Relaxed structures from a DFT study of a regular Zn-O bond near the interface of amorphous Al2O3 on amorphous InGa3Zn2O8

They can include metastable forms and reference structures, such as a clean host or a free molecule. Learned potentials proposed many of the starting structures, and made any amorphous part.

A reaction's end (Al52Ga30H2In10O159Zn20), relaxed in r2SCAN:
273
Lattice="11 0 0 0 11 0 0 0 25.3497" pbc="T T T"
Ga 8.371 3.883 0.239
O 7.883 9.375 0.22
O 0.29 9.906 0.282
In 2.508 3.891 0.453
Zn 7.609 0.338 0.715
Zn 3.622 0.664 0.686
O 5.626 7.177 0.733
Ga 9.598 9.077 0.923
Ga 5.541 5.21 0.957
Ga 3.435 7.328 0.99
O 8.977 5.436 1.144
O 3.687 5.46 1.149
O 5.804 3.169 1.216
In 0 6.181 1.248
O 1.521 7.725 1.188
O 8.969 2.785 1.619
O 3.007 2.272 1.673
Zn 10.911 2.853 1.707
O 3.296 10.065 1.684
O 0.366 0.976 1.789
Zn 1.439 9.714 1.907
O 6.286 0.324 2.148
O 9.002 10.546 2.125
O 0.819 4.434 2.29
O 9.87 7.777 2.308
Ga 6.028 2.054 2.622
O 6.018 5.467 2.785
Zn 8.314 6.345 2.763
O 3.937 7.788 2.754
O 7.283 7.958 3.065
Ga 10.283 0.361 3.189
Zn 8.691 3.575 3.318
Ga 5.638 7.256 3.276
Ga 2.82 1.975 3.449
Ga 3.847 9.819 3.406
In 7.306 9.977 3.43
O 0.376 9.808 3.601
O 0.948 6.688 3.817
O 4.642 2.488 3.867
Zn 4.796 4.53 3.906
Ga 10.712 8.045 3.94
O 7.254 2.372 3.974
Ga 1.269 4.784 4.049
O 2.846 0.295 4.087
O 9.974 1.856 4.291
O 8.712 5.174 4.296
Zn 2.795 7.099 4.282
O 5.433 9.723 4.312
O 1.75 2.922 4.555
O 3.112 5.183 4.653
O 8.679 10.647 4.897
O 2.975 8.868 4.984
O 5.207 7.167 5.11
Zn 1.629 10.284 5.131
Ga 8.279 1.459 5.265
Ga 5.485 2.373 5.573
O 5.88 4.199 5.615
O 10.003 7.947 5.596
O 0.504 4.688 5.778
Zn 10.655 2.928 5.855
Ga 4.683 8.816 5.888
O 6.644 1.087 6.197
In 7.78 4.934 6.188
Zn 4.756 5.842 6.376
O 8.729 2.826 6.528
In 2.44 3.836 6.488
Zn 10.706 6.292 6.568
O 4.027 2.402 6.723
In 9.071 9.504 6.66
O 0.54 10.234 6.669
O 4.503 10.419 6.864
O 7.032 9.09 7.066
O 0.938 2.488 7.396
O 1.31 7.001 7.421
O 9.157 5.686 7.471
Ga 6.251 10.722 7.519
O 6.289 5.929 7.612
Zn 1.421 0.598 7.681
O 3.613 5.066 7.725
O 4.191 7.963 7.665
Ga 0.806 8.683 7.76
O 8.764 0.179 8.064
Ga 4.401 1.872 8.442
O 10.053 8.726 8.412
In 7.96 2.179 8.503
Ga 3.782 9.719 8.486
In 6.18 7.763 8.629
Zn 2.837 6.669 8.672
O 3.084 0.667 8.772
O 6.075 1.157 8.767
Ga 5.408 4.798 8.929
O 2.011 9.393 8.91
O 7.095 3.981 9.138
Ga 0.358 2.724 9.165
Zn 8.747 5.084 9.236
O 5.496 9.722 9.287
O 0.269 0.835 9.521
O 9.642 3.192 9.526
O 4.442 3.28 9.618
Ga 9.588 10.95 9.735
O 1.577 3.928 9.861
O 4.838 6.29 9.949
Ga 9.447 7.895 9.94
O 7.701 7.354 9.994
Zn 1.916 0.021 10.278
O 9.971 6.199 10.387
O 8.207 0.997 10.543
O 2.037 6.867 10.585
Zn 6.288 0.085 10.703
Ga 3.086 3.337 10.833
O 9.842 9.486 10.894
H 5.776 8.773 11.116
In 0.656 5.349 11.164
O 3.001 9.816 11.27
O 2.49 1.707 11.441
In 9.146 2.546 11.646
Zn 7.732 6.271 11.705
Ga 4.472 6.288 11.771
Ga 2.234 8.271 11.782
O 6.061 9.393 11.79
O 5.314 1.124 12.114
O 10.974 3.422 12.114
O 3.585 4.609 12.083
O 8.254 4.44 12.154
O 10.545 0.689 12.337
Zn 3.74 0.123 12.489
O 6.061 6.715 12.557
Ga 1.145 1.515 12.715
Ga 10.363 9.839 12.666
O 3.512 7.483 12.897
O 8.408 7.999 12.887
O 0.688 8.447 12.937
O 0.574 5.649 13.246
Ga 6.598 8.545 13.371
O 2.031 0.037 13.512
Ga 6.335 1.599 13.535
O 8.231 1.908 13.623
H 8.912 7.668 13.639
O 6.172 3.499 13.753
Zn 4.346 4.085 13.754
Al 7.872 4.14 13.844
Al 0.15 4.041 13.867
O 6.672 10.342 14.049
O 1.306 2.694 14.055
Al 0.701 7.109 14.172
O 9.756 10.169 14.4
O 9.53 3.969 14.623
Al 3.766 7.526 14.717
Ga 9.345 0.964 14.85
O 7.564 5.664 14.797
O 4.259 5.744 14.947
O 5.808 7.748 15.05
O 3.409 9.288 15.116
O 2.102 6.826 15.169
O 10.27 7.333 15.171
Al 2.076 10.49 15.161
O 5.606 1.458 15.321
O 3.342 3.466 15.483
Al 5.925 5.913 15.572
Al 6.49 10.961 15.634
Al 1.565 2.532 15.819
O 0.856 4.31 15.789
Al 2.572 5.167 15.793
Al 8.747 6.563 15.849
Al 9.993 9.057 15.817
O 10.563 1.908 15.971
O 0.701 9.677 16.041
O 2.363 0.97 16.066
O 8.35 8.333 16.128
O 8.141 0.347 16.178
Al 4.838 2.805 16.244
Al 9.885 3.602 16.407
O 5.852 4.259 16.51
O 5.726 9.826 16.675
Al 6.664 8.297 16.756
Al 4.08 9.302 16.777
O 8.159 2.918 16.999
O 9.096 5.215 16.954
O 4.144 7.596 17.042
O 6.869 6.469 17.119
Al 7.391 4.483 17.364
O 2.647 5.311 17.554
Al 8.069 1.307 17.662
O 4.375 2.045 17.731
O 2.943 10.199 17.651
O 1.651 2.615 17.761
Al 1.185 9.644 17.8
Al 2.775 1.042 17.932
O 10.441 3.515 18.209
Al 2.951 6.96 18.155
O 1.508 7.966 18.216
O 10.342 9.169 18.235
O 6.601 0.671 18.381
Al 1.316 4.367 18.374
O 6.971 8.577 18.501
O 1.012 0.265 18.588
O 9.476 0.901 18.619
Al 0.049 1.85 18.556
O 0.249 5.765 18.622
Al 9.587 5.096 18.971
Al 7.373 6.884 18.959
Al 10.874 7.481 18.991
O 7.611 4.838 19.083
O 9.118 6.9 19.091
Al 5.203 1.6 19.263
Al 6.467 10.089 19.429
Al 9.57 10.294 19.413
O 3.479 0.946 19.693
O 4.812 9.374 19.659
O 3.556 6.802 19.784
O 2.012 4.268 20.086
O 6.06 6.469 20.084
O 6.08 2.939 20.152
O 0.607 1.941 20.263
O 8.059 10.137 20.261
Al 1.104 0.19 20.501
Al 6.247 4.73 20.539
Al 5.006 7.853 20.639
O 2.194 9.757 20.602
O 5.791 0.49 20.66
O 9.892 4.721 20.689
O 0.296 7.517 20.711
Al 3.873 10.481 20.702
O 10.553 10.378 20.829
Al 3.051 5.52 20.854
Al 1.434 3.057 21.274
O 4.481 4.625 21.405
Al 6.673 1.834 21.51
Al 0.151 5.843 21.565
Al 1.829 8.175 21.559
O 6.359 8.616 21.599
O 3.698 8.215 21.89
Al 7.718 9.595 21.919
O 8.355 2.362 21.975
O 7.291 4.904 22.037
O 1.908 6.267 21.959
Al 8.973 4.229 22.156
O 1.131 0.444 22.296
O 2.808 2.475 22.277
O 0.522 4.001 22.412
O 4.013 10.933 22.506
Al 10.741 10.211 22.628
Al 4.24 3.429 22.695
O 9.206 9.071 22.736
O 9.871 6.039 22.784
O 7.208 0.123 22.868
O 5.728 2.491 22.864
Al 2.599 0.85 23.076
O 0.929 8.86 23.055
O 5.095 6.392 23.429
Al 8.555 1.392 23.474
Al 6.669 5.772 23.463
Al 4.306 7.913 23.492
Al 5.479 10.805 23.54
Al 9.335 7.484 23.561
O 10.047 0.498 23.895
O 9.335 3.754 23.945
Al 0.099 3.974 24.088
O 7.667 7.119 24.054
O 5.478 9.142 24.153
O 4.118 3.506 24.453
O 2.971 8.012 24.633
O 2.167 0.571 24.722
Al 5.77 2.601 24.784
O 6.705 4.577 24.836
Al 1.145 8.398 24.793
O 5.178 0.876 24.899
O 7.598 1.93 24.874
O 0.986 5.178 24.995
O 10.36 7.708 24.989
O 0.563 2.605 25.107
Al 6.667 8.198 25.088
Al 0.462 0.761 25.26

A reaction's end (Al52Ga30H2In10O159Zn20), relaxed in HSE06:
273
Lattice="11 0 0 0 11 0 0 0 25.3497" pbc="T T T"
Ga 8.371 3.929 0.223
O 7.868 9.363 0.209
O 0.273 9.898 0.263
In 2.529 3.893 0.401
Zn 7.539 0.307 0.701
Zn 3.587 0.683 0.665
O 5.62 7.183 0.696
Ga 5.541 5.228 0.945
Ga 9.582 9.079 0.913
Ga 3.434 7.328 0.966
O 3.686 5.462 1.101
O 8.955 5.482 1.135
O 5.792 3.178 1.196
In 10.981 6.188 1.228
O 1.511 7.715 1.161
O 8.977 2.847 1.599
O 0.334 0.988 1.729
O 2.974 2.302 1.665
Zn 10.927 2.875 1.65
O 3.278 10.106 1.708
Zn 1.431 9.702 1.875
O 8.979 10.538 2.133
O 6.288 0.359 2.193
O 0.748 4.475 2.324
O 9.875 7.795 2.305
Ga 6.042 2.1 2.623
O 3.93 7.803 2.726
O 5.989 5.506 2.774
Zn 8.307 6.392 2.764
Ga 10.279 0.389 3.132
O 7.259 7.992 3.075
Zn 8.7 3.629 3.299
Ga 5.618 7.291 3.284
Ga 3.843 9.873 3.418
Ga 2.833 2.029 3.452
In 7.296 9.999 3.46
O 0.372 9.848 3.576
O 4.653 2.553 3.865
Zn 4.788 4.596 3.935
O 0.936 6.729 3.862
Ga 10.706 8.091 3.938
O 7.263 2.439 3.967
O 2.869 0.356 4.101
Ga 1.25 4.82 4.063
O 9.981 1.845 4.278
O 8.69 5.216 4.3
Zn 2.793 7.129 4.263
O 5.418 9.725 4.331
O 1.753 2.957 4.563
O 3.091 5.21 4.662
O 8.622 10.672 4.945
O 2.952 8.911 4.962
O 5.148 7.192 5.111
Zn 1.611 10.342 5.101
Ga 8.285 1.501 5.238
Ga 5.484 2.45 5.573
O 5.892 4.265 5.644
O 10.008 8.031 5.598
O 0.504 4.703 5.798
Zn 10.688 2.917 5.864
Ga 4.619 8.832 5.902
O 6.628 1.142 6.151
In 7.792 4.969 6.197
Zn 4.785 5.906 6.447
O 8.749 2.841 6.519
In 2.442 3.88 6.495
Zn 10.722 6.351 6.54
O 4.041 2.457 6.736
In 9.073 9.562 6.707
O 0.583 10.294 6.678
O 4.484 10.438 6.888
O 7.044 9.17 7.171
O 0.968 2.506 7.433
O 9.151 5.775 7.442
O 1.321 7.049 7.426
Ga 6.23 10.793 7.424
O 3.615 5.09 7.748
O 6.304 6.022 7.68
O 4.181 8.003 7.686
Ga 0.839 8.737 7.741
Zn 1.44 0.621 7.756
O 8.871 0.21 8.141
Ga 4.41 1.929 8.449
O 10.095 8.733 8.385
In 8.054 2.203 8.52
Ga 3.781 9.758 8.528
O 6.1 1.178 8.719
Zn 2.816 6.682 8.697
In 6.142 7.843 8.736
O 3.112 0.727 8.832
O 2.003 9.484 8.906
Ga 5.446 4.835 8.961
O 7.128 3.999 9.06
Ga 0.409 2.776 9.207
Zn 8.824 5.076 9.174
O 5.39 9.732 9.432
O 9.71 3.303 9.491
O 0.29 0.914 9.685
O 4.474 3.304 9.657
Ga 9.608 0.019 9.868
O 1.606 4.001 9.881
Ga 9.489 7.971 9.905
O 4.875 6.311 9.992
O 7.704 7.653 10.106
Zn 1.944 0.028 10.341
O 9.901 6.259 10.436
Zn 6.21 0.233 10.537
O 8.308 1.214 10.508
O 1.993 6.927 10.608
Ga 3.077 3.375 10.851
O 9.993 9.501 10.96
H 7.289 9.009 11.146
In 0.645 5.428 11.205
O 2.981 9.795 11.352
O 2.449 1.758 11.509
O 7.309 9.924 11.502
In 9.183 2.664 11.699
Zn 7.963 6.33 11.72
Ga 4.544 6.338 11.808
Ga 2.218 8.257 11.89
O 5.317 1.03 12.126
O 10.991 3.586 12.093
O 3.626 4.661 12.062
O 8.188 4.462 12.175
Zn 3.668 0.161 12.536
O 6.177 6.849 12.471
H 7.022 9.999 12.475
O 10.313 1.082 12.819
Ga 1.092 1.537 12.801
Ga 9.921 9.124 12.826
O 3.546 7.449 12.961
O 8.607 7.81 13.015
O 0.677 8.339 13.03
O 0.647 5.672 13.313
Ga 6.205 1.877 13.446
O 1.983 0.063 13.531
O 8.05 2.1 13.645
Ga 6.862 8.082 13.691
O 6.014 3.672 13.757
Zn 4.125 4.117 13.8
Al 0.171 4.081 13.872
Al 7.841 4.101 13.863
O 6.619 9.913 13.884
O 1.393 2.802 14.041
Al 0.725 7.078 14.307
O 9.728 10.027 14.426
Ga 9.471 0.949 14.576
O 9.548 4.039 14.62
O 7.518 5.618 14.836
Al 3.77 7.489 14.81
O 4.226 5.693 15.04
O 5.559 1.334 15.15
O 3.415 9.286 15.104
O 5.784 7.575 15.156
Al 2.053 10.467 15.158
O 2.13 6.81 15.276
O 10.369 7.286 15.383
Al 6.518 10.82 15.371
O 3.34 3.421 15.534
Al 5.89 5.764 15.68
Al 1.526 2.513 15.818
Al 8.815 6.483 15.77
O 8.112 0.359 15.935
O 10.582 1.914 15.875
O 0.869 4.301 15.867
Al 2.568 5.133 15.871
Al 9.979 9.006 15.938
O 0.712 9.659 16.038
O 2.342 0.954 16.053
O 8.285 8.208 16.084
Al 4.843 2.683 16.188
Al 9.868 3.559 16.394
O 5.867 4.113 16.529
O 5.782 9.78 16.556
Al 6.626 8.191 16.788
Al 4.114 9.335 16.754
O 8.175 2.869 16.974
O 9.06 5.175 16.963
O 4.121 7.631 17.048
O 6.756 6.356 17.219
Al 7.394 4.413 17.397
Al 8.064 1.207 17.493
O 2.659 5.299 17.615
O 2.954 10.191 17.636
O 4.405 1.929 17.676
O 1.647 2.574 17.769
Al 1.205 9.623 17.768
Al 2.777 1.02 17.915
O 10.28 9.124 18.108
O 10.434 3.477 18.199
Al 2.94 6.969 18.162
O 1.487 7.96 18.237
O 6.64 0.609 18.344
Al 1.29 4.336 18.353
O 9.476 0.829 18.484
Al 0.036 1.81 18.532
O 6.95 8.521 18.502
O 0.999 0.218 18.578
O 0.227 5.734 18.603
Al 9.573 5.062 18.963
Al 7.354 6.819 18.968
Al 10.85 7.44 18.962
O 7.617 4.775 19.113
O 9.1 6.864 19.093
Al 5.235 1.54 19.221
Al 9.568 10.263 19.342
Al 6.477 10.049 19.417
O 4.808 9.354 19.63
O 3.491 0.926 19.672
O 3.557 6.79 19.783
O 6.059 2.899 20.139
O 1.986 4.247 20.076
O 6.056 6.428 20.112
O 0.585 1.903 20.243
O 8.078 10.107 20.224
Al 1.095 0.156 20.47
Al 6.237 4.687 20.541
O 5.81 0.453 20.629
Al 5.003 7.833 20.622
O 2.197 9.739 20.588
O 9.889 4.697 20.682
O 0.286 7.495 20.68
Al 3.873 10.458 20.674
Al 3.042 5.492 20.832
O 10.55 10.329 20.766
Al 1.408 3.032 21.248
O 4.463 4.587 21.395
Al 6.673 1.804 21.486
Al 0.145 5.825 21.537
Al 1.824 8.151 21.53
O 6.356 8.622 21.552
O 1.9 6.254 21.93
O 3.693 8.21 21.871
Al 7.717 9.587 21.881
O 8.347 2.348 21.97
O 7.279 4.872 22.039
Al 8.964 4.213 22.145
O 1.106 0.408 22.264
O 2.781 2.443 22.254
O 0.517 3.985 22.395
O 4.008 10.929 22.478
Al 10.727 10.183 22.582
Al 4.229 3.373 22.661
O 9.198 9.06 22.706
O 7.204 0.109 22.838
O 5.716 2.439 22.845
O 9.877 6.031 22.765
Al 2.575 0.818 23.037
O 0.912 8.834 23.028
Al 6.659 5.768 23.442
O 5.095 6.405 23.405
Al 8.537 1.371 23.461
Al 9.336 7.476 23.534
Al 4.299 7.92 23.471
Al 5.472 10.813 23.51
O 10.036 0.481 23.86
O 9.327 3.764 23.938
O 7.664 7.117 24.017
Al 0.092 3.969 24.064
O 5.478 9.147 24.117
O 4.117 3.475 24.416
O 2.967 8.026 24.62
O 2.151 0.555 24.687
Al 5.771 2.583 24.769
O 6.7 4.588 24.828
Al 1.131 8.394 24.77
O 5.178 0.855 24.899
O 7.588 1.906 24.862
O 0.975 5.15 25.004
O 10.347 7.706 24.972
Al 6.659 8.192 25.046
O 0.564 2.595 25.064
Al 0.441 0.753 25.213

A reaction's end (Al52Ga30H2In10O159Zn20), relaxed in HSE06:
273
Lattice="11 0 0 0 11 0 0 0 25.3497" pbc="T T T"
Ga 8.38 3.911 0.227
O 7.88 9.369 0.204
O 0.291 9.907 0.262
In 2.532 3.896 0.425
Zn 7.567 0.316 0.687
Zn 3.616 0.668 0.671
O 5.617 7.19 0.678
Ga 5.548 5.233 0.947
Ga 9.599 9.079 0.9
Ga 3.457 7.337 0.969
O 3.696 5.468 1.108
O 8.984 5.463 1.122
O 5.82 3.18 1.205
In 0.005 6.186 1.218
O 1.531 7.721 1.157
O 8.989 2.826 1.604
O 0.361 0.989 1.743
O 3.01 2.289 1.661
Zn 10.933 2.872 1.659
O 3.308 10.079 1.697
Zn 1.454 9.706 1.87
O 8.999 10.536 2.115
O 6.299 0.344 2.167
O 0.801 4.46 2.293
O 9.883 7.781 2.278
Ga 6.05 2.078 2.618
O 3.947 7.79 2.743
O 5.998 5.5 2.775
Zn 8.319 6.362 2.75
Ga 10.293 0.374 3.133
O 7.275 7.968 3.054
Zn 8.708 3.577 3.316
Ga 5.635 7.279 3.311
Ga 2.851 1.997 3.442
Ga 3.865 9.833 3.414
In 7.308 9.978 3.421
O 0.384 9.825 3.56
O 0.956 6.706 3.825
O 4.667 2.518 3.863
Zn 4.803 4.56 3.923
Ga 10.722 8.064 3.904
O 7.265 2.389 3.978
Ga 1.279 4.795 4.043
O 2.887 0.32 4.084
O 9.982 1.826 4.279
O 8.691 5.182 4.283
Zn 2.799 7.112 4.283
O 5.445 9.694 4.318
O 1.775 2.935 4.542
O 3.112 5.193 4.656
O 8.628 10.64 4.912
O 2.984 8.888 4.982
O 5.186 7.171 5.136
Zn 1.63 10.311 5.083
Ga 8.29 1.458 5.252
O 9.973 7.961 5.534
Ga 5.5 2.401 5.572
O 5.897 4.225 5.631
O 0.509 4.673 5.761
Zn 10.688 2.897 5.858
Ga 4.665 8.813 5.914
O 6.649 1.109 6.195
In 7.793 4.928 6.175
Zn 4.789 5.861 6.438
O 8.75 2.811 6.518
In 2.449 3.845 6.483
Zn 10.707 6.311 6.498
In 9.057 9.493 6.641
O 0.538 10.258 6.613
O 4.054 2.43 6.727
O 4.53 10.399 6.902
O 7.042 9.095 7.15
O 1.333 7.024 7.318
O 0.98 2.482 7.4
O 9.168 5.686 7.428
Ga 6.27 10.737 7.494
Zn 1.435 0.559 7.713
O 3.603 5.074 7.74
O 6.311 5.955 7.674
O 4.207 7.967 7.727
Ga 0.828 8.701 7.665
O 8.804 0.16 8.074
O 10.072 8.621 8.284
Ga 4.415 1.887 8.441
In 7.995 2.136 8.49
Ga 3.798 9.73 8.537
Zn 2.774 6.668 8.638
In 6.176 7.78 8.725
O 3.126 0.673 8.79
O 6.09 1.145 8.754
O 1.996 9.452 8.814
Ga 5.442 4.788 8.959
O 7.13 3.945 9.098
Zn 8.857 4.95 9.15
Ga 0.404 2.699 9.177
O 5.477 9.712 9.409
O 0.292 0.825 9.498
O 9.668 3.12 9.508
O 4.452 3.283 9.624
Ga 9.507 7.837 9.822
Ga 9.625 10.944 9.752
O 1.589 3.918 9.886
O 4.971 6.255 10.039
O 7.724 7.497 10.122
Zn 1.943 0.062 10.311
O 9.957 6.14 10.313
O 1.981 6.842 10.547
O 8.223 0.954 10.56
Zn 6.234 0.167 10.683
O 9.92 9.419 10.782
Ga 3.099 3.318 10.865
In 0.621 5.318 11.165
O 2.931 9.745 11.227
O 2.441 1.713 11.44
H 5.263 8.928 11.358
Zn 7.574 6.069 11.515
In 9.158 2.471 11.688
Ga 4.521 6.286 11.839
Ga 2.156 8.223 11.776
H 8.169 8.488 11.844
O 5.323 1.16 12.122
O 10.898 3.463 12.1
O 8.19 4.375 12.134
O 3.657 4.593 12.095
O 5.589 9.495 12.059
O 10.593 0.558 12.3
Zn 3.934 10.824 12.53
O 6.144 6.808 12.556
Ga 10.148 9.719 12.683
Ga 1.216 1.317 12.775
O 8.378 8.612 12.782
O 3.488 7.462 12.887
O 0.622 8.397 12.921
O 0.594 5.607 13.241
Ga 6.543 8.653 13.456
Ga 6.351 1.533 13.581
O 8.264 1.857 13.636
O 2.209 10.961 13.552
O 6.197 3.454 13.791
Al 0.127 3.997 13.845
Zn 4.38 4.042 13.774
Al 7.858 4.136 13.85
O 1.196 2.581 14.052
O 6.616 10.473 14.127
Al 0.685 7.075 14.156
O 9.812 10.206 14.486
O 9.509 3.966 14.625
Al 3.738 7.503 14.726
O 7.551 5.667 14.797
Ga 9.337 0.957 14.921
O 4.284 5.751 14.928
O 2.096 6.798 15.149
O 5.844 7.778 15.064
O 3.455 9.251 15.145
O 10.318 7.316 15.21
Al 2.133 10.459 15.213
O 5.581 1.498 15.385
O 3.326 3.469 15.46
Al 5.925 5.941 15.597
O 0.849 4.287 15.743
Al 6.456 0.025 15.75
Al 1.512 2.514 15.817
Al 2.55 5.146 15.777
Al 8.781 6.567 15.779
Al 10.043 9.029 15.825
O 10.543 1.923 16.04
O 2.343 0.976 16.079
O 8.385 8.322 16.127
O 0.751 9.639 16.058
O 8.12 0.38 16.235
Al 4.814 2.841 16.276
Al 9.866 3.62 16.416
O 5.836 4.287 16.532
O 5.738 9.802 16.715
Al 6.725 8.307 16.779
Al 4.103 9.256 16.816
O 9.091 5.242 16.941
O 8.151 2.949 17.033
O 4.126 7.55 17.037
O 6.851 6.483 17.141
Al 7.388 4.523 17.361
O 2.618 5.295 17.537
O 2.95 10.201 17.622
Al 8.059 1.344 17.708
O 4.35 2.076 17.76
O 1.638 2.622 17.758
Al 1.201 9.637 17.811
Al 2.768 1.048 17.929
O 10.445 3.543 18.213
Al 2.933 6.931 18.151
O 1.517 7.965 18.244
O 10.355 9.173 18.238
O 6.584 0.679 18.389
Al 1.3 4.364 18.381
Al 0.05 1.861 18.53
O 6.995 8.577 18.529
O 1.016 0.266 18.579
O 9.482 0.925 18.629
O 0.253 5.775 18.637
Al 9.589 5.112 18.973
Al 7.381 6.879 18.973
Al 10.873 7.488 19
O 7.611 4.855 19.086
O 9.124 6.904 19.107
Al 5.194 1.594 19.27
Al 9.589 10.315 19.399
Al 6.466 10.07 19.477
O 4.787 9.376 19.616
O 3.471 0.933 19.693
O 3.569 6.783 19.769
O 2.018 4.272 20.084
O 6.07 6.472 20.106
O 0.617 1.948 20.243
O 6.085 2.934 20.158
O 8.084 10.191 20.251
Al 1.111 0.201 20.484
Al 6.252 4.727 20.54
Al 5.002 7.858 20.603
O 2.186 9.758 20.594
O 5.785 0.487 20.666
O 9.893 4.724 20.688
O 0.291 7.518 20.719
Al 3.864 10.465 20.691
O 10.566 10.384 20.817
Al 3.061 5.517 20.852
Al 1.44 3.057 21.26
O 4.485 4.615 21.404
Al 6.685 1.828 21.505
Al 1.826 8.177 21.545
O 6.365 8.701 21.494
Al 0.159 5.84 21.553
O 1.917 6.276 21.945
O 3.704 8.232 21.861
Al 7.738 9.629 21.896
O 8.361 2.373 21.968
O 7.295 4.9 22.036
Al 8.977 4.234 22.149
O 1.131 0.456 22.28
O 2.81 2.476 22.27
O 0.535 4.009 22.396
O 4.009 10.937 22.493
Al 10.75 10.22 22.609
Al 4.252 3.412 22.681
O 9.211 9.08 22.717
O 9.884 6.033 22.781
O 7.221 0.143 22.852
O 5.734 2.471 22.861
O 0.935 8.869 23.041
Al 2.598 0.851 23.057
Al 6.673 5.78 23.448
O 5.114 6.427 23.378
Al 8.568 1.418 23.469
Al 9.347 7.491 23.534
Al 4.309 7.935 23.465
Al 5.487 10.83 23.505
O 10.053 0.506 23.877
O 9.344 3.746 23.935
O 7.674 7.133 24.012
Al 0.108 3.976 24.066
O 5.499 9.158 24.096
O 4.132 3.498 24.436
O 2.985 8.034 24.618
O 2.171 0.567 24.702
Al 5.781 2.596 24.779
O 6.712 4.601 24.832
Al 1.151 8.405 24.773
O 5.194 0.867 24.895
O 7.603 1.932 24.869
O 0.994 5.161 24.993
O 10.367 7.716 24.964
Al 6.668 8.203 25.043
O 0.583 2.605 25.072
Al 0.465 0.764 25.228
